Relaxed structures from a DFT study of interstitial Mo at the Frank partial of interstitial type in Si (Fd-3m)

They can include metastable forms and reference structures, such as a clean host or a free molecule. Learned potentials proposed many of the starting structures, and made any amorphous part.

The defect in the dipole's cell (MoSi624, charge +1, net moment 1 μB), relaxed in r2SCAN:
625
Lattice="20.0514 -20.3168 -0.0005 20.2121 20.3168 -0.0013 0 0 15.3992" pbc="T T T"
Si 25.357 -12.397 0.02
Si 18.649 -9.758 0.018
Si 14.119 -9.159 0.004
Si 20.898 -9.013 0.038
Si 14.136 -6.768 0.042
Si 25.558 6.791 0.047
Si 18.797 9.021 0.037
Si 25.581 9.186 0
Si 21.045 9.771 0.016
Si 14.335 12.398 0.021
Si 25.371 -10.054 0.057
Si 27.656 -9.529 0.1
Si 27.653 -7.149 0.115
Si 20.922 -6.662 0.076
Si 29.918 -6.576 0.13
Si 23.203 -5.981 0.095
Si 16.371 -5.897 0.066
Si 23.249 -3.605 0.135
Si 16.384 -3.518 0.116
Si 25.54 -2.914 0.139
Si 11.8 -2.811 0.12
Si 18.664 -2.739 0.125
Si 21.043 2.754 0.123
Si 23.325 3.53 0.122
Si 16.453 3.604 0.136
Si 23.328 5.912 0.063
Si 16.495 5.98 0.097
Si 9.776 6.558 0.13
Si 18.773 6.67 0.076
Si 12.041 7.139 0.117
Si 12.038 9.521 0.1
Si 14.321 10.054 0.057
Si 29.937 -4.183 0.178
Si 25.55 -0.511 0.216
Si 18.709 -0.368 0.188
Si 20.988 0.384 0.198
Si 14.167 2.894 0.165
Si 27.957 2.865 0.151
Si 9.757 4.162 0.176
Si 14.176 0.473 0.277
Si 11.914 -0.295 0.425
Si 27.9 0.323 0.411
Si 8.295 -1.338 1.473
Si 31.395 1.368 1.496
Si 6.007 -1.136 1.6
Si 33.68 1.154 1.62
Si 35.834 -1.945 1.748
Si 33.724 -1.109 1.676
Si 5.949 1.125 1.658
Si 3.838 1.955 1.743
Si 37.809 1.981 1.741
Si 22.081 18.349 1.735
Si 19.744 -19.148 1.756
Si 17.561 -15.994 1.841
Si 6.384 -4.764 1.841
Si 8.503 -3.632 1.84
Si 31.184 3.663 1.839
Si 33.306 4.791 1.841
Si 22.128 16.008 1.836
Si 19.932 19.158 1.755
Si 24.116 -16.063 1.871
Si 19.755 -15.203 1.858
Si 26.441 -13.255 1.944
Si 13.082 -13.2 1.87
Si 19.754 -12.872 1.899
Si 15.266 -12.227 1.89
Si 21.988 -12.146 1.92
Si 15.274 -9.87 1.926
Si 10.81 -9.568 1.892
Si 17.503 -9.016 1.947
Si 10.856 -7.19 1.888
Si 33.328 -4.734 1.899
Si 35.622 -4.246 1.872
Si 6.361 4.737 1.899
Si 28.842 7.222 1.888
Si 22.195 9.032 1.943
Si 28.888 9.6 1.89
Si 24.422 9.892 1.923
Si 17.704 12.154 1.919
Si 24.43 12.249 1.886
Si 19.938 12.883 1.897
Si 26.612 13.227 1.866
Si 13.25 13.256 1.945
Si 19.934 15.215 1.855
Si 28.74 -10.446 2.028
Si 22.01 -9.811 1.96
Si 24.286 -9.187 1.984
Si 31.001 -7.502 2.04
Si 24.308 -6.824 2.018
Si 17.521 -6.654 1.987
Si 26.588 -6.208 2.041
Si 12.979 -6.029 1.971
Si 19.785 -5.881 2.004
Si 12.968 -3.593 2.035
Si 19.82 -3.517 2.044
Si 15.23 -2.736 2.048
Si 24.485 2.755 2.043
Si 19.886 3.531 2.045
Si 26.733 3.626 2.033
Si 19.915 5.895 2.004
Si 26.723 6.059 1.971
Si 13.108 6.205 2.045
Si 22.176 6.669 1.984
Si 15.388 6.826 2.019
Si 8.693 7.492 2.04
Si 15.409 9.189 1.984
Si 17.684 9.819 1.959
Si 10.955 10.437 2.03
Si 26.625 -3.799 2.072
Si 28.902 -3.159 2.123
Si 22.111 -2.788 2.059
Si 22.163 -0.411 2.104
Si 17.572 0.423 2.12
Si 24.445 0.361 2.131
Si 17.598 2.799 2.063
Si 10.792 3.155 2.135
Si 13.071 3.798 2.08
Si 15.305 -0.341 2.174
Si 28.824 -0.719 2.438
Si 10.876 0.717 2.425
Si 8.824 -0.068 3.336
Si 30.865 0.085 3.353
Si 5.028 -1.925 3.548
Si 32.532 -1.586 3.6
Si 7.15 1.595 3.577
Si 34.656 1.944 3.565
Si 20.752 -18.343 3.688
Si 2.872 -1.159 3.652
Si 36.835 -1.142 3.672
Si 2.838 1.154 3.669
Si 36.808 1.171 3.657
Si 18.921 18.354 3.685
Si 20.829 -16.001 3.779
Si 23.046 -15.264 3.799
Si 16.465 -15.226 3.77
Si 23.077 -12.951 3.842
Si 16.431 -12.904 3.811
Si 18.644 -12.098 3.828
Si 11.956 -10.227 3.818
Si 9.707 -6.537 3.803
Si 5.179 -4.214 3.757
Si 9.727 -4.147 3.788
Si 32.247 -3.874 3.82
Si 7.444 3.88 3.82
Si 29.964 4.177 3.789
Si 34.508 4.234 3.758
Si 29.989 6.567 3.804
Si 32.124 7.726 3.798
Si 27.74 10.255 3.816
Si 21.049 12.112 3.826
Si 27.784 12.619 3.795
Si 23.261 12.922 3.807
Si 16.614 12.958 3.841
Si 23.224 15.243 3.767
Si 16.642 15.272 3.799
Si 18.857 16.011 3.776
Si 25.357 -12.396 3.87
Si 25.373 -10.053 3.906
Si 18.649 -9.758 3.868
Si 27.657 -9.524 3.949
Si 14.117 -9.161 3.854
Si 20.898 -9.011 3.888
Si 14.135 -6.77 3.892
Si 20.923 -6.66 3.926
Si 23.202 -5.973 3.945
Si 16.37 -5.897 3.915
Si 23.331 5.914 3.91
Si 16.495 5.98 3.947
Si 18.773 6.67 3.926
Si 25.561 6.796 3.89
Si 18.798 9.021 3.887
Si 25.579 9.187 3.851
Si 12.039 9.518 3.95
Si 21.046 9.771 3.865
Si 14.322 10.054 3.907
Si 14.336 12.397 3.87
Si 27.653 -7.142 3.963
Si 29.917 -6.562 3.976
Si 29.936 -4.163 4.019
Si 23.247 -3.596 3.983
Si 16.385 -3.518 3.965
Si 25.533 -2.886 4.005
Si 11.8 -2.811 3.97
Si 18.665 -2.738 3.972
Si 18.724 -0.366 4.029
Si 21.005 0.379 4.022
Si 21.043 2.751 3.97
Si 27.895 2.84 3.969
Si 14.167 2.893 4.014
Si 23.32 3.532 3.959
Si 16.453 3.604 3.986
Si 9.757 4.161 4.025
Si 9.777 6.558 3.98
Si 12.041 7.138 3.967
Si 25.529 -0.463 4.111
Si 14.176 0.473 4.127
Si 11.914 -0.296 4.275
Si 27.779 0.323 4.267
Si 8.296 -1.338 5.322
Si 31.391 1.361 5.334
Si 6.007 -1.136 5.45
Si 33.731 -1.111 5.529
Si 5.949 1.125 5.508
Si 33.676 1.15 5.467
Si 19.739 -19.147 5.61
Si 35.839 -1.946 5.599
Si 3.838 1.955 5.594
Si 37.804 1.98 5.597
Si 22.077 18.349 5.588
Si 19.928 19.158 5.609
Si 24.116 -16.063 5.721
Si 17.557 -15.994 5.69
Si 19.753 -15.204 5.707
Si 13.082 -13.202 5.719
Si 19.753 -12.872 5.749
Si 15.265 -12.228 5.739
Si 10.809 -9.569 5.741
Si 10.856 -7.191 5.737
Si 6.384 -4.765 5.691
Si 33.33 -4.734 5.747
Si 35.624 -4.247 5.721
Si 8.503 -3.633 5.69
Si 31.189 3.658 5.69
Si 6.361 4.737 5.748
Si 33.306 4.789 5.692
Si 28.838 7.22 5.736
Si 28.887 9.599 5.739
Si 24.429 12.25 5.736
Si 19.937 12.884 5.747
Si 26.613 13.227 5.716
Si 19.933 15.215 5.706
Si 22.127 16.008 5.686
Si 26.441 -13.254 5.793
Si 21.988 -12.146 5.769
Si 15.273 -9.871 5.776
Si 22.01 -9.811 5.809
Si 24.285 -9.185 5.832
Si 17.502 -9.017 5.796
Si 17.519 -6.656 5.836
Si 12.979 -6.029 5.82
Si 26.717 6.057 5.817
Si 22.178 6.67 5.832
Si 22.195 9.032 5.793
Si 15.41 9.189 5.834
Si 17.684 9.819 5.81
Si 24.421 9.894 5.772
Si 17.704 12.154 5.77
Si 13.251 13.256 5.794
Si 28.74 -10.445 5.877
Si 31.002 -7.501 5.882
Si 24.307 -6.822 5.866
Si 26.587 -6.205 5.89
Si 19.782 -5.882 5.854
Si 26.623 -3.796 5.922
Si 12.969 -3.593 5.884
Si 19.815 -3.519 5.894
Si 22.103 -2.788 5.909
Si 15.231 -2.735 5.897
Si 17.599 2.798 5.912
Si 24.47 2.751 5.892
Si 19.887 3.53 5.892
Si 26.724 3.622 5.881
Si 13.072 3.798 5.93
Si 19.917 5.894 5.852
Si 13.108 6.204 5.895
Si 15.388 6.826 5.869
Si 8.694 7.493 5.889
Si 10.955 10.437 5.876
Si 28.899 -3.153 5.975
Si 22.126 -0.411 5.962
Si 15.311 -0.341 6.021
Si 17.581 0.422 5.965
Si 24.387 0.355 6.007
Si 10.793 3.154 5.984
Si 28.818 -0.709 6.255
Si 10.877 0.717 6.274
Si 8.824 -0.069 7.185
Si 30.855 0.083 7.192
Si 5.029 -1.926 7.397
Si 32.523 -1.585 7.445
Si 7.151 1.595 7.427
Si 34.637 1.941 7.42
Si 20.752 -18.343 7.539
Si 2.873 -1.159 7.502
Si 36.825 -1.143 7.53
Si 2.839 1.153 7.519
Si 36.793 1.17 7.511
Si 18.914 18.355 7.541
Si 20.829 -16.002 7.627
Si 23.046 -15.264 7.648
Si 16.464 -15.226 7.621
Si 5.179 -4.214 7.607
Si 9.727 -4.147 7.638
Si 29.965 4.177 7.636
Si 34.506 4.233 7.609
Si 32.123 7.727 7.646
Si 27.784 12.618 7.645
Si 23.223 15.244 7.617
Si 18.856 16.012 7.627
Si 23.077 -12.951 7.691
Si 16.429 -12.905 7.661
Si 25.357 -12.396 7.719
Si 18.643 -12.099 7.677
Si 11.956 -10.227 7.667
Si 18.649 -9.758 7.717
Si 14.117 -9.162 7.703
Si 20.897 -9.011 7.737
Si 14.135 -6.77 7.742
Si 9.707 -6.537 7.652
Si 32.249 -3.876 7.668
Si 7.444 3.88 7.67
Si 29.988 6.567 7.65
Si 25.559 6.796 7.737
Si 18.798 9.021 7.737
Si 25.579 9.187 7.7
Si 21.046 9.771 7.715
Si 27.74 10.254 7.665
Si 21.049 12.112 7.676
Si 14.335 12.398 7.72
Si 23.261 12.923 7.657
Si 16.613 12.958 7.692
Si 16.64 15.272 7.65
Si 25.372 -10.053 7.755
Si 27.656 -9.526 7.797
Si 27.653 -7.144 7.81
Si 20.922 -6.66 7.775
Si 29.918 -6.574 7.82
Si 23.201 -5.974 7.794
Si 16.37 -5.898 7.765
Si 23.244 -3.598 7.831
Si 16.384 -3.518 7.815
Si 11.801 -2.811 7.819
Si 18.663 -2.738 7.823
Si 21.038 2.752 7.822
Si 27.89 2.845 7.816
Si 23.313 3.535 7.807
Si 16.455 3.604 7.835
Si 23.328 5.916 7.762
Si 16.495 5.979 7.796
Si 9.777 6.558 7.829
Si 18.774 6.669 7.774
Si 12.041 7.139 7.816
Si 12.038 9.52 7.798
Si 14.321 10.054 7.757
Si 29.94 -4.181 7.853
Si 25.529 -2.888 7.856
Si 18.715 -0.366 7.886
Si 20.991 0.38 7.882
Si 14.168 2.893 7.864
Si 9.758 4.161 7.875
Si 25.508 -0.466 7.965
Si 14.178 0.473 7.973
Si 11.916 -0.296 8.123
Si 27.753 0.327 8.075
Si 8.297 -1.338 9.172
Si 31.354 1.356 9.19
Si 6.008 -1.136 9.299
Si 33.647 1.151 9.323
Si 33.701 -1.11 9.387
Si 5.951 1.125 9.357
Si 3.84 1.955 9.443
Si 37.8 1.98 9.445
Si 22.078 18.349 9.437
Si 19.736 -19.148 9.459
Si 17.56 -15.995 9.539
Si 6.384 -4.764 9.54
Si 8.503 -3.633 9.539
Si 35.816 -1.942 9.456
Si 31.184 3.659 9.54
Si 33.305 4.791 9.541
Si 22.127 16.008 9.537
Si 19.93 19.158 9.459
Si 24.116 -16.063 9.57
Si 19.755 -15.204 9.556
Si 26.441 -13.255 9.643
Si 13.08 -13.2 9.568
Si 19.753 -12.873 9.598
Si 15.264 -12.227 9.589
Si 21.988 -12.146 9.619
Si 15.273 -9.87 9.625
Si 10.809 -9.569 9.591
Si 17.502 -9.017 9.646
Si 10.856 -7.191 9.587
Si 33.326 -4.734 9.598
Si 35.62 -4.245 9.572
Si 6.361 4.737 9.598
Si 28.84 7.219 9.585
Si 22.194 9.034 9.644
Si 28.887 9.598 9.589
Si 24.421 9.894 9.622
Si 17.703 12.154 9.62
Si 24.429 12.251 9.586
Si 19.937 12.883 9.597
Si 26.612 13.228 9.565
Si 13.249 13.256 9.645
Si 19.933 15.215 9.556
Si 28.74 -10.447 9.725
Si 22.01 -9.811 9.659
Si 24.285 -9.187 9.682
Si 31 -7.502 9.733
Si 24.307 -6.824 9.714
Si 17.52 -6.655 9.686
Si 26.587 -6.21 9.738
Si 12.978 -6.029 9.67
Si 19.783 -5.882 9.703
Si 12.968 -3.593 9.734
Si 19.816 -3.518 9.743
Si 15.229 -2.736 9.747
Si 24.472 2.753 9.733
Si 19.888 3.532 9.744
Si 26.717 3.623 9.732
Si 19.915 5.895 9.703
Si 26.719 6.059 9.664
Si 13.108 6.205 9.744
Si 22.176 6.671 9.682
Si 15.388 6.826 9.718
Si 8.694 7.491 9.738
Si 15.409 9.189 9.684
Si 17.684 9.818 9.659
Si 10.955 10.436 9.726
Si 26.62 -3.801 9.771
Si 28.91 -3.2 9.815
Si 22.106 -2.788 9.759
Si 22.135 -0.411 9.813
Si 17.571 0.423 9.815
Si 17.599 2.799 9.765
Si 10.793 3.155 9.834
Si 13.072 3.798 9.78
Si 15.304 -0.341 9.873
Si 24.403 0.362 9.881
Si 28.814 -0.757 10.006
Si 10.878 0.717 10.124
Si 8.825 -0.069 11.034
Si 30.815 0.099 11.07
Si 5.031 -1.926 11.246
Si 32.492 -1.583 11.308
Si 7.152 1.596 11.277
Si 34.63 1.942 11.266
Si 20.754 -18.343 11.385
Si 2.875 -1.159 11.351
Si 36.824 -1.143 11.377
Si 2.84 1.154 11.367
Si 36.789 1.17 11.359
Si 18.913 18.354 11.388
Si 20.829 -16.002 11.477
Si 23.046 -15.265 11.498
Si 16.469 -15.226 11.468
Si 23.076 -12.952 11.541
Si 16.431 -12.904 11.509
Si 18.644 -12.098 11.527
Si 11.955 -10.225 11.518
Si 9.708 -6.535 11.502
Si 5.18 -4.215 11.456
Si 9.727 -4.146 11.487
Si 32.244 -3.878 11.523
Si 7.444 3.88 11.519
Si 29.98 4.183 11.498
Si 34.513 4.235 11.453
Si 29.988 6.571 11.503
Si 32.125 7.728 11.497
Si 27.741 10.258 11.514
Si 21.049 12.112 11.526
Si 27.784 12.621 11.494
Si 23.261 12.922 11.508
Si 16.612 12.958 11.542
Si 23.224 15.243 11.467
Si 16.639 15.273 11.499
Si 18.855 16.011 11.477
Si 25.357 -12.398 11.568
Si 25.371 -10.055 11.604
Si 18.649 -9.757 11.567
Si 27.657 -9.532 11.646
Si 14.118 -9.161 11.553
Si 20.899 -9.011 11.587
Si 14.135 -6.769 11.592
Si 20.924 -6.659 11.624
Si 23.205 -5.976 11.643
Si 16.37 -5.898 11.615
Si 27.927 2.826 11.627
Si 23.331 3.534 11.648
Si 23.329 5.916 11.611
Si 16.495 5.98 11.647
Si 18.774 6.67 11.625
Si 25.557 6.798 11.58
Si 18.797 9.021 11.587
Si 25.58 9.191 11.55
Si 12.038 9.52 11.649
Si 21.045 9.771 11.566
Si 14.321 10.054 11.607
Si 14.334 12.398 11.57
Si 27.653 -7.152 11.658
Si 29.917 -6.574 11.673
Si 29.935 -4.18 11.724
Si 23.251 -3.598 11.678
Si 16.383 -3.518 11.665
Si 25.542 -2.894 11.717
Si 11.801 -2.811 11.669
Si 18.663 -2.74 11.672
Si 18.705 -0.368 11.733
Si 20.981 0.384 11.716
Si 21.046 2.755 11.675
Si 14.166 2.894 11.715
Si 16.453 3.604 11.686
Si 9.758 4.162 11.724
Si 9.777 6.558 11.679
Si 12.041 7.139 11.666
Si 25.522 -0.478 11.829
Si 14.176 0.474 11.826
Si 27.953 0.266 11.876
Si 11.914 -0.295 11.975
Si 8.297 -1.338 13.022
Si 6.009 -1.136 13.149
Si 31.366 1.368 13.056
Si 33.701 -1.11 13.234
Si 5.951 1.125 13.207
Si 33.659 1.152 13.178
Si 19.74 -19.148 13.305
Si 35.817 -1.943 13.301
Si 3.84 1.955 13.292
Si 37.804 1.981 13.288
Si 22.08 18.349 13.285
Si 19.932 19.158 13.305
Si 24.116 -16.062 13.42
Si 17.559 -15.995 13.389
Si 19.754 -15.204 13.406
Si 13.085 -13.195 13.418
Si 19.752 -12.873 13.448
Si 15.269 -12.225 13.439
Si 10.811 -9.564 13.441
Si 10.857 -7.187 13.437
Si 6.385 -4.765 13.391
Si 33.328 -4.735 13.45
Si 35.621 -4.246 13.422
Si 8.503 -3.633 13.39
Si 31.215 3.668 13.387
Si 6.361 4.737 13.448
Si 33.325 4.798 13.39
Si 28.844 7.232 13.435
Si 28.888 9.609 13.439
Si 24.43 12.25 13.436
Si 19.937 12.884 13.447
Si 26.613 13.227 13.415
Si 19.933 15.215 13.405
Si 22.127 16.008 13.386
Si 26.441 -13.254 13.493
Si 21.987 -12.148 13.469
Si 15.275 -9.869 13.475
Si 22.008 -9.813 13.509
Si 24.284 -9.192 13.532
Si 17.504 -9.017 13.496
Si 17.519 -6.655 13.536
Si 12.98 -6.027 13.52
Si 26.715 6.079 13.514
Si 22.178 6.669 13.533
Si 22.195 9.032 13.494
Si 15.409 9.189 13.533
Si 17.683 9.819 13.509
Si 24.421 9.893 13.473
Si 17.703 12.154 13.469
Si 13.249 13.255 13.495
Si 28.74 -10.446 13.577
Si 30.999 -7.502 13.586
Si 24.304 -6.83 13.565
Si 26.586 -6.229 13.586
Si 19.783 -5.885 13.553
Si 26.619 -3.831 13.619
Si 12.969 -3.592 13.584
Si 19.811 -3.522 13.593
Si 22.108 -2.809 13.61
Si 15.231 -2.735 13.597
Si 17.599 2.8 13.613
Si 24.461 2.755 13.593
Si 19.889 3.532 13.594
Si 26.76 3.648 13.575
Si 13.071 3.799 13.63
Si 19.916 5.895 13.553
Si 13.108 6.206 13.594
Si 15.387 6.826 13.569
Si 8.694 7.492 13.589
Si 10.954 10.437 13.577
Si 28.89 -3.198 13.69
Si 22.071 -0.433 13.66
Si 15.306 -0.34 13.724
Si 24.321 0.334 13.707
Si 17.574 0.424 13.669
Mo 26.73 1.091 13.735
Si 10.792 3.155 13.684
Si 28.856 -0.779 13.92
Si 10.876 0.718 13.975
Si 8.824 -0.068 14.885
Si 30.831 0.096 14.925
Si 5.031 -1.925 15.096
Si 7.15 1.596 15.127
Si 34.651 1.946 15.114
Si 20.754 -18.343 15.234
Si 32.505 -1.584 15.159
Si 2.875 -1.159 15.2
Si 36.83 -1.143 15.22
Si 2.84 1.154 15.216
Si 36.804 1.17 15.205
Si 18.918 18.354 15.234
Si 20.829 -16.001 15.327
Si 23.046 -15.265 15.348
Si 16.469 -15.225 15.321
Si 5.18 -4.214 15.306
Si 9.727 -4.146 15.338
Si 29.988 4.197 15.317
Si 34.513 4.235 15.31
Si 32.129 7.733 15.345
Si 27.784 12.62 15.345
Si 23.224 15.243 15.316
Si 16.641 15.272 15.349
Si 18.857 16.011 15.326
Si 23.077 -12.951 15.391
Si 16.431 -12.903 15.361
Si 18.644 -12.099 15.377
Si 11.958 -10.221 15.367
Si 9.708 -6.536 15.353
Si 32.244 -3.877 15.371
Si 7.444 3.88 15.37
Si 29.994 6.581 15.35
Si 27.74 10.256 15.366
Si 21.05 12.112 15.375
Si 23.261 12.922 15.357
Si 16.613 12.958 15.391
